Relaxed structures from a DFT study of an adlayer of NH3 on Al/Sc-terminated Al3Sc(111)

They can include metastable forms and reference structures, such as a clean host or a free molecule. Learned potentials proposed many of the starting structures, and made any amorphous part.

A slab (Al48H21N7Sc16), relaxed in rev-vdW-DF2 with the first 32 atoms held:
92
Lattice="11.5808 0 0 -5.7904 10.0292 0 0 0 25" pbc="T T F"
Sc 0 0 6
Al 2.895 0 6
Sc 5.79 0 6
Al 8.686 0 6
Al -1.448 2.507 6
Al 1.448 2.507 6
Al 4.343 2.507 6
Al 7.238 2.507 6
Sc -2.895 5.015 6
Al 0 5.015 6
Sc 2.895 5.015 6
Al 5.79 5.015 6
Al -4.343 7.522 6
Al -1.448 7.522 6
Al 1.448 7.522 6
Al 4.343 7.522 6
Al 1.448 0.836 8.364
Al 4.343 0.836 8.364
Al 7.238 0.836 8.364
Al 10.133 0.836 8.364
Sc 0 3.343 8.364
Al 2.895 3.343 8.364
Sc 5.79 3.343 8.364
Al 8.686 3.343 8.364
Al -1.448 5.85 8.364
Al 1.448 5.85 8.364
Al 4.343 5.85 8.364
Al 7.238 5.85 8.364
Sc -2.895 8.358 8.364
Al 0 8.358 8.364
Sc 2.895 8.358 8.364
Al 5.79 8.358 8.364
Sc 2.897 1.675 10.702
Al -1.442 4.163 10.708
Al 1.441 4.164 10.746
Al 7.189 4.177 10.727
Al -2.902 6.741 10.729
Al -0.007 1.704 10.769
Al 5.78 1.671 10.756
Sc 8.66 1.685 10.765
Al 4.368 4.167 10.76
Sc -0.005 6.661 10.757
Al 2.882 6.69 10.768
Sc 5.771 6.693 10.758
Al -4.335 9.193 10.769
Al -1.467 9.173 10.769
Al 1.467 9.171 10.791
Al 4.322 9.204 10.781
Sc -2.891 5.037 12.958
Al 4.418 2.477 13.14
Al -1.413 2.599 13.126
Al 1.451 2.558 13.108
Sc 2.934 4.984 13.13
Sc 0.032 0.037 13.176
Al 5.847 4.962 13.173
Al -1.502 7.519 13.154
Al 1.524 7.489 13.174
Al -4.296 7.565 13.175
Al -2.873 10.015 13.162
Sc 0.016 9.998 13.172
Al 2.926 9.984 13.171
Al 4.361 7.527 13.328
Al 7.264 2.535 13.395
Al -0.012 5 13.395
N 7.58 2.508 15.535
H 2.819 3.598 15.518
N -0.18 5.104 15.52
N 4.4 7.504 15.477
N 0.287 0.257 15.58
H 0.942 1.051 15.562
N 3.14 4.575 15.598
H 7.593 5.595 15.636
N -0.092 9.824 15.566
H -0.727 9.023 15.664
H 8.088 1.646 15.781
H 8.152 3.313 15.827
H 4.14 4.527 15.827
H -1.166 5.147 15.835
H 3.611 6.937 15.807
H 4.253 8.467 15.802
H 0.248 4.256 15.914
H 0.319 5.932 15.873
H 5.283 7.134 15.86
H 5.258 0.597 16.028
H 6.688 2.54 16.046
H -5.021 9.511 16.047
H 0.789 9.589 16.036
H 11.052 0.542 16.132
N -3.197 5.63 16.308
H -2.878 6.605 16.254
H 2.643 5.007 16.387
H 7.995 5.486 17.248

A slab (Al48H21N7Sc16), relaxed in rev-vdW-DF2 with the first 32 atoms held:
92
Lattice="11.5808 0 0 -5.7904 10.0292 0 0 0 25" pbc="T T F"
Sc 0 0 6
Al 2.895 0 6
Sc 5.79 0 6
Al 8.686 0 6
Al -1.448 2.507 6
Al 1.448 2.507 6
Al 4.343 2.507 6
Al 7.238 2.507 6
Sc -2.895 5.015 6
Al 0 5.015 6
Sc 2.895 5.015 6
Al 5.79 5.015 6
Al -4.343 7.522 6
Al -1.448 7.522 6
Al 1.448 7.522 6
Al 4.343 7.522 6
Al 1.448 0.836 8.364
Al 4.343 0.836 8.364
Al 7.238 0.836 8.364
Al 10.133 0.836 8.364
Sc 0 3.343 8.364
Al 2.895 3.343 8.364
Sc 5.79 3.343 8.364
Al 8.686 3.343 8.364
Al -1.448 5.85 8.364
Al 1.448 5.85 8.364
Al 4.343 5.85 8.364
Al 7.238 5.85 8.364
Sc -2.895 8.358 8.364
Al 0 8.358 8.364
Sc 2.895 8.358 8.364
Al 5.79 8.358 8.364
Sc 2.897 1.675 10.702
Al -1.442 4.163 10.708
Al 1.441 4.164 10.746
Al 7.189 4.178 10.727
Al -2.902 6.741 10.729
Al -0.007 1.704 10.769
Al 5.781 1.671 10.757
Sc 8.661 1.686 10.765
Al 4.368 4.167 10.76
Sc -0.005 6.662 10.758
Al 2.882 6.691 10.768
Sc 5.771 6.693 10.758
Al -4.336 9.193 10.769
Al -1.466 9.173 10.769
Al 1.467 9.171 10.791
Al 4.323 9.204 10.781
Sc -2.891 5.037 12.958
Al 4.418 2.477 13.141
Al -1.413 2.599 13.127
Al 1.451 2.559 13.107
Sc 2.934 4.985 13.13
Sc 0.032 0.037 13.177
Al 5.848 4.963 13.173
Al -1.502 7.519 13.155
Al 1.524 7.489 13.175
Al -4.296 7.565 13.176
Al -2.873 10.015 13.161
Sc 0.016 9.998 13.172
Al 2.927 9.984 13.171
Al 4.361 7.527 13.329
Al 7.264 2.534 13.395
Al -0.012 5 13.394
H 0.961 1.056 15.539
N 7.581 2.51 15.535
H 2.819 3.612 15.549
N -0.178 5.104 15.519
N 4.405 7.516 15.48
N 0.303 0.266 15.586
N 3.14 4.59 15.585
H 7.598 5.601 15.634
N -0.092 9.825 15.566
H -0.726 9.024 15.664
H 8.09 1.649 15.781
H 8.15 3.316 15.826
H 4.144 4.553 15.803
H -1.164 5.144 15.834
H 3.558 7.039 15.809
H 4.362 8.489 15.804
H 0.254 4.259 15.914
H 0.318 5.935 15.87
H 5.243 7.056 15.865
H 5.257 0.597 16.027
H 6.688 2.539 16.045
H 0.789 9.59 16.037
H -4.999 9.527 16.058
H 11.082 0.567 16.15
N -3.194 5.631 16.309
H -2.871 6.605 16.261
H 2.654 5.056 16.362
H 7.993 5.486 17.247

A slab (Al48H21N7Sc16), relaxed in rev-vdW-DF2 with the first 32 atoms held:
92
Lattice="11.5808 0 0 -5.7904 10.0292 0 0 0 25" pbc="T T F"
Sc 0 0 6
Al 2.895 0 6
Sc 5.79 0 6
Al 8.686 0 6
Al -1.448 2.507 6
Al 1.448 2.507 6
Al 4.343 2.507 6
Al 7.238 2.507 6
Sc -2.895 5.015 6
Al 0 5.015 6
Sc 2.895 5.015 6
Al 5.79 5.015 6
Al -4.343 7.522 6
Al -1.448 7.522 6
Al 1.448 7.522 6
Al 4.343 7.522 6
Al 1.448 0.836 8.364
Al 4.343 0.836 8.364
Al 7.238 0.836 8.364
Al 10.133 0.836 8.364
Sc 0 3.343 8.364
Al 2.895 3.343 8.364
Sc 5.79 3.343 8.364
Al 8.686 3.343 8.364
Al -1.448 5.85 8.364
Al 1.448 5.85 8.364
Al 4.343 5.85 8.364
Al 7.238 5.85 8.364
Sc -2.895 8.358 8.364
Al 0 8.358 8.364
Sc 2.895 8.358 8.364
Al 5.79 8.358 8.364
Sc 2.895 1.673 10.707
Al 5.791 1.717 10.725
Al 7.193 4.15 10.729
Al -1.434 4.151 10.729
Al -2.909 6.716 10.72
Sc 5.79 6.692 10.711
Al -1.483 9.184 10.728
Al 1.454 9.167 10.731
Sc 8.681 1.647 10.775
Al -0.001 1.693 10.786
Al 1.444 4.176 10.775
Al 4.356 4.179 10.76
Al 2.887 6.715 10.795
Al -4.323 9.188 10.767
Al 4.343 9.186 10.771
Sc -0.03 6.676 10.853
Sc 5.795 0.034 12.97
Sc 8.677 5.019 12.955
Sc 0.042 0.025 13.163
Al 2.958 0.007 13.15
Al 1.484 2.548 13.16
Al 4.377 2.528 13.176
Al -1.425 2.562 13.18
Al 7.195 2.552 13.206
Sc 2.938 5.04 13.178
Al 5.835 5.007 13.163
Al -4.308 7.511 13.179
Al 1.498 7.618 13.194
Al 4.368 7.582 13.175
Al 8.673 0.012 13.411
Al -0.03 4.971 13.395
Al -1.495 7.555 13.432
N 8.509 0.157 15.529
N 0.261 0.03 15.56
H 4.85 0.786 15.629
N -0.021 4.902 15.555
N 3.221 5.046 15.576
H 4.247 4.995 15.6
N -1.51 7.675 15.593
H 1.275 0.155 15.668
H 0.369 3.969 15.745
H -2.167 8.453 15.743
H 7.517 0.209 15.84
H 8.993 0.998 15.869
H 8.477 4.087 15.887
H 7.776 5.549 15.914
H 3.153 9.353 15.946
H -0.975 4.944 15.955
H 0.572 5.606 16.01
H -0.602 7.95 15.989
H 5.793 9.161 15.979
H -0.199 0.795 16.063
H 2.861 4.226 16.074
H 2.947 5.904 16.067
H -1.883 6.838 16.068
N 5.604 0.787 16.341
H 5.874 1.776 16.409
N 8.523 5 16.371
H 5.173 0.531 17.236
H 8.217 4.832 17.337

A slab (Al48H21N7Sc16), relaxed in rev-vdW-DF2 with the first 32 atoms held:
92
Lattice="11.5808 0 0 -5.7904 10.0292 0 0 0 25" pbc="T T F"
Sc 0 0 6
Al 2.895 0 6
Sc 5.79 0 6
Al 8.686 0 6
Al -1.448 2.507 6
Al 1.448 2.507 6
Al 4.343 2.507 6
Al 7.238 2.507 6
Sc -2.895 5.015 6
Al 0 5.015 6
Sc 2.895 5.015 6
Al 5.79 5.015 6
Al -4.343 7.522 6
Al -1.448 7.522 6
Al 1.448 7.522 6
Al 4.343 7.522 6
Al 1.448 0.836 8.364
Al 4.343 0.836 8.364
Al 7.238 0.836 8.364
Al 10.133 0.836 8.364
Sc 0 3.343 8.364
Al 2.895 3.343 8.364
Sc 5.79 3.343 8.364
Al 8.686 3.343 8.364
Al -1.448 5.85 8.364
Al 1.448 5.85 8.364
Al 4.343 5.85 8.364
Al 7.238 5.85 8.364
Sc -2.895 8.358 8.364
Al 0 8.358 8.364
Sc 2.895 8.358 8.364
Al 5.79 8.358 8.364
Sc 2.895 1.673 10.707
Al 5.791 1.718 10.724
Al -1.434 4.151 10.729
Al 7.193 4.15 10.73
Al -2.909 6.715 10.72
Sc 5.79 6.692 10.712
Al -1.484 9.184 10.727
Al 1.455 9.167 10.73
Sc 8.68 1.647 10.775
Al -0.001 1.693 10.785
Al 1.443 4.177 10.776
Al 4.356 4.18 10.761
Al 2.887 6.715 10.795
Al -4.323 9.188 10.767
Al 4.343 9.186 10.771
Sc -0.029 6.677 10.853
Sc 5.795 0.034 12.966
Sc 8.676 5.02 12.955
Sc 0.043 0.025 13.164
Al 2.959 0.008 13.151
Al 1.482 2.549 13.161
Al 4.377 2.527 13.178
Al -1.424 2.563 13.179
Al 7.194 2.552 13.206
Sc 2.937 5.04 13.178
Al 5.834 5.007 13.164
Al -4.307 7.511 13.181
Al 1.499 7.619 13.196
Al 4.368 7.583 13.176
Al 8.673 0.014 13.412
Al -0.031 4.972 13.399
Al -1.496 7.554 13.432
N 8.52 0.163 15.53
N 0.266 0.019 15.56
N -0.041 4.899 15.56
N 3.213 5.047 15.575
H 4.239 4.994 15.609
N -1.49 7.694 15.594
H 1.282 0.126 15.664
H 4.887 0.828 15.651
H -2.127 8.488 15.742
H 7.531 0.231 15.848
H 0.333 3.96 15.752
H 9.018 0.998 15.866
H 8.443 4.107 15.907
H 7.776 5.585 15.894
H 3.154 9.354 15.945
H -0.998 4.955 15.954
H 0.559 5.592 16.024
H -0.572 7.953 15.979
H 5.786 9.153 15.977
H -0.178 0.79 16.068
H 2.845 4.228 16.07
H 2.935 5.906 16.061
H -1.876 6.87 16.082
N 5.637 0.828 16.368
H 5.914 1.814 16.433
N 8.503 5.028 16.373
H 5.2 0.576 17.262
H 8.179 4.886 17.337

A slab (Al48H21N7Sc16), relaxed in rev-vdW-DF2 with the first 32 atoms held:
92
Lattice="11.5808 0 0 -5.7904 10.0292 0 0 0 25" pbc="T T F"
Sc 0 0 6
Al 2.895 0 6
Sc 5.79 0 6
Al 8.686 0 6
Al -1.448 2.507 6
Al 1.448 2.507 6
Al 4.343 2.507 6
Al 7.238 2.507 6
Sc -2.895 5.015 6
Al 0 5.015 6
Sc 2.895 5.015 6
Al 5.79 5.015 6
Al -4.343 7.522 6
Al -1.448 7.522 6
Al 1.448 7.522 6
Al 4.343 7.522 6
Al 1.448 0.836 8.364
Al 4.343 0.836 8.364
Al 7.238 0.836 8.364
Al 10.133 0.836 8.364
Sc 0 3.343 8.364
Al 2.895 3.343 8.364
Sc 5.79 3.343 8.364
Al 8.686 3.343 8.364
Al -1.448 5.85 8.364
Al 1.448 5.85 8.364
Al 4.343 5.85 8.364
Al 7.238 5.85 8.364
Sc -2.895 8.358 8.364
Al 0 8.358 8.364
Sc 2.895 8.358 8.364
Al 5.79 8.358 8.364
Al -1.459 4.177 10.746
Al 1.419 4.152 10.698
Al 4.386 4.16 10.706
Al 2.882 6.723 10.702
Al -0.004 1.707 10.769
Sc 2.912 1.693 10.758
Al 5.79 1.666 10.752
Sc 8.663 1.683 10.783
Al 7.208 4.179 10.762
Al -2.906 6.715 10.77
Sc 0.002 6.666 10.755
Sc 5.765 6.684 10.768
Al -4.331 9.198 10.777
Al -1.473 9.176 10.773
Al 1.466 9.172 10.762
Al 4.327 9.206 10.766
Sc 2.907 5.004 12.898
Al -1.401 2.616 13.13
Al 1.424 2.611 13.116
Sc 8.66 5.037 13.141
Al -1.497 7.524 13.14
Al 1.552 7.48 13.136
Al -4.325 7.594 13.145
Sc 0.016 9.975 13.139
Sc 0.011 0.044 13.181
Al 5.736 4.91 13.153
Al 2.918 9.942 13.151
Al -2.88 9.993 13.167
Al 4.363 2.477 13.408
Al 7.201 2.475 13.368
Al 0.024 5.031 13.386
Al 4.349 7.489 13.391
N 7.732 2.284 15.544
N 0.144 5.22 15.529
N 4.434 7.321 15.538
N 0.129 0.276 15.566
N 3.933 2.58 15.559
H 8.664 2.716 15.631
H 2.987 2.995 15.608
N 8.398 5.346 15.576
H -3.031 6.363 15.612
N -0.033 9.653 15.566
H 0.388 1.265 15.672
H 7.852 1.28 15.729
H -0.93 9.159 15.661
H 7.399 5.194 15.764
H 1.128 5.32 15.812
H 4.152 6.369 15.808
H 0.71 8.971 15.763
H -0.371 6.048 15.863
H 5.377 7.495 15.915
H 4.581 3.233 16.024
H -0.24 4.372 15.969
H 3.766 7.988 15.953
H -4.905 9.739 15.966
H 10.846 0.122 16.095
H 3.909 1.688 16.072
H 7.1 2.691 16.25
H 5.797 0.359 16.282
H -2.641 4.912 16.334
